Relaxed surfaces of ZnLiIn3Bi4 (P-43m)

Miller indices refer to the conventional cell with roughly a = 6.6 Å. A slab's termination, or an adsorbate's site, needn't be the most stable one. Unless it was free, the lattice is the bulk crystal's, which may come from another functional.

A (110) slab (12 Bi, 9 In, 3 Li and 3 Zn atoms), relaxed in r2SCAN+rVV10 with the first 9 atoms held:
27
Lattice="6.633 0 0 0 9.3804 0 0 0 26.3039" pbc="T T F"
Bi 1.575 4.69 11.92
In 3.316 2.345 12.039
In 3.316 7.035 12.039
Bi 1.575 0 12.157
Zn 0 0 14.384
Bi 5.058 2.227 14.384
In 0 4.69 14.384
Li 3.316 4.69 14.384
Bi 5.058 7.154 14.384
Bi 1.349 4.69 7.003
Bi 1.571 0 7.157
In 2.921 2.481 7.923
In 2.921 6.9 7.923
Zn 0.284 4.69 9.491
In 0.029 0 9.651
Li 3.423 0 9.667
Bi 5.158 2.536 9.759
Bi 5.158 6.844 9.759
Bi 1.732 0 16.49
In 3.414 2.391 16.818
In 3.414 6.989 16.818
Bi 1.585 4.69 16.859
In 6.261 0 18.449
Zn 6.012 4.69 18.469
Li 3.202 0 19.034
Bi 4.87 2.393 19.367
Bi 4.87 6.987 19.367

A (100) slab (16 Bi, 12 In, 4 Li and 4 Zn atoms), relaxed in r2SCAN+rVV10:
36
Lattice="6.633 0 0 0 13.266 0 0 0 27.726" pbc="T T F"
In 2.489 8.295 7.663
Bi 4.826 1.89 8.575
Bi 1.895 11.516 8.626
Bi 1.06 5.619 8.765
Bi 5.494 7.911 8.794
Zn 0.017 0.06 9.055
In 3.381 0.1 10.464
In 6.481 3.445 10.485
Li 3.201 3.497 10.543
In 3.26 6.72 10.525
In 0.146 9.997 10.527
Li 3.453 9.976 10.675
Bi 1.521 1.673 12.175
Bi 5.156 11.785 12.244
Bi 4.965 5.165 12.329
Bi 1.663 8.328 12.397
In 3.174 3.428 13.826
Zn 0.03 0.126 13.86
Zn 6.603 6.759 13.866
In 3.459 10.061 13.9
Bi 4.97 1.695 15.329
Bi 1.668 11.798 15.397
Bi 1.477 5.152 15.482
Bi 5.112 8.306 15.551
Li 3.18 3.343 17.051
In 3.373 0.087 17.201
In 6.487 3.364 17.199
In 0.152 10.078 17.24
Li 3.432 10.13 17.183
In 3.252 6.733 17.261
Zn 6.616 6.693 18.671
Bi 1.139 1.278 18.932
Bi 5.573 12.252 18.961
Bi 4.738 4.883 19.1
Bi 1.807 8.523 19.151
In 4.144 1.662 20.063

A (210) slab (16 Bi, 12 In, 4 Li and 4 Zn atoms), relaxed in r2SCAN+rVV10 with the first 16 atoms held:
36
Lattice="6.633 0 0 0 14.8318 0 0 0 27.8086" pbc="T T F"
In 3.316 5.933 11.68
In 0 13.349 11.68
Li 3.316 13.349 11.68
Bi 1.575 8.195 12.309
Bi 5.058 0.854 12.459
Zn 0 2.966 13.163
In 3.316 10.382 13.163
Bi 5.058 5.079 13.867
Bi 1.575 12.57 14.017
In 3.316 0 14.646
In 0 7.416 14.646
Li 3.316 7.416 14.646
Bi 1.575 2.262 15.275
Bi 5.058 9.753 15.425
In 3.316 4.45 16.129
Zn 0 11.865 16.129
Bi 4.779 2.392 7.77
Zn 6.578 0.828 8.831
Li 3.16 4.563 8.846
Bi 4.778 6.92 9.312
Bi 1.716 13.803 9.27
In 6.146 4.394 9.412
In 3.275 1.33 10.111
Bi 4.818 11.172 10.716
Zn 5.98 8.782 10.873
Bi 1.664 3.573 11.147
Li 5.107 2.249 15.398
Bi 5.107 14.049 16.819
Bi 1.483 6.557 17.081
In 2.792 9.172 17.146
In 0.116 1.504 17.734
Bi 5.346 4.089 18.294
In 2.785 13.405 18.404
Bi 1.152 11.072 18.51
In 3.414 2.323 19.258
Bi 1.466 0.546 20.156

A (111) slab (12 Bi, 9 In, 3 Li and 3 Zn atoms), relaxed in r2SCAN+rVV10 with the first 9 atoms held:
27
Lattice="9.3804 0 0 4.6902 8.1237 0 0 0 24.0339" pbc="T T F"
Li 9.38 5.416 11.06
Bi 4.69 2.708 11.872
Bi 9.38 2.571 12.065
Bi 6.917 6.838 12.065
Bi 11.844 6.838 12.065
Zn 0 0 12.974
In 4.69 0 12.974
In 2.345 4.062 12.974
In 7.035 4.062 12.974
Li 9.379 0.01 7.668
Bi 2.435 1.579 7.905
Bi 6.944 1.581 7.904
Bi 9.379 5.442 7.953
Bi 4.688 5.387 8.959
Zn 4.689 2.543 9.11
In 9.38 2.746 9.148
In 7.185 7.006 9.096
In 11.572 7.008 9.095
Li 4.69 2.816 14.778
Bi 4.69 7.652 15.71
Zn 9.377 5.36 15.92
Bi 6.941 4.286 15.962
Bi 11.813 4.286 15.963
Bi 9.38 8.108 16.007
In 2.108 1.417 16.105
In 7.271 1.417 16.104
In 4.687 5.375 17.926
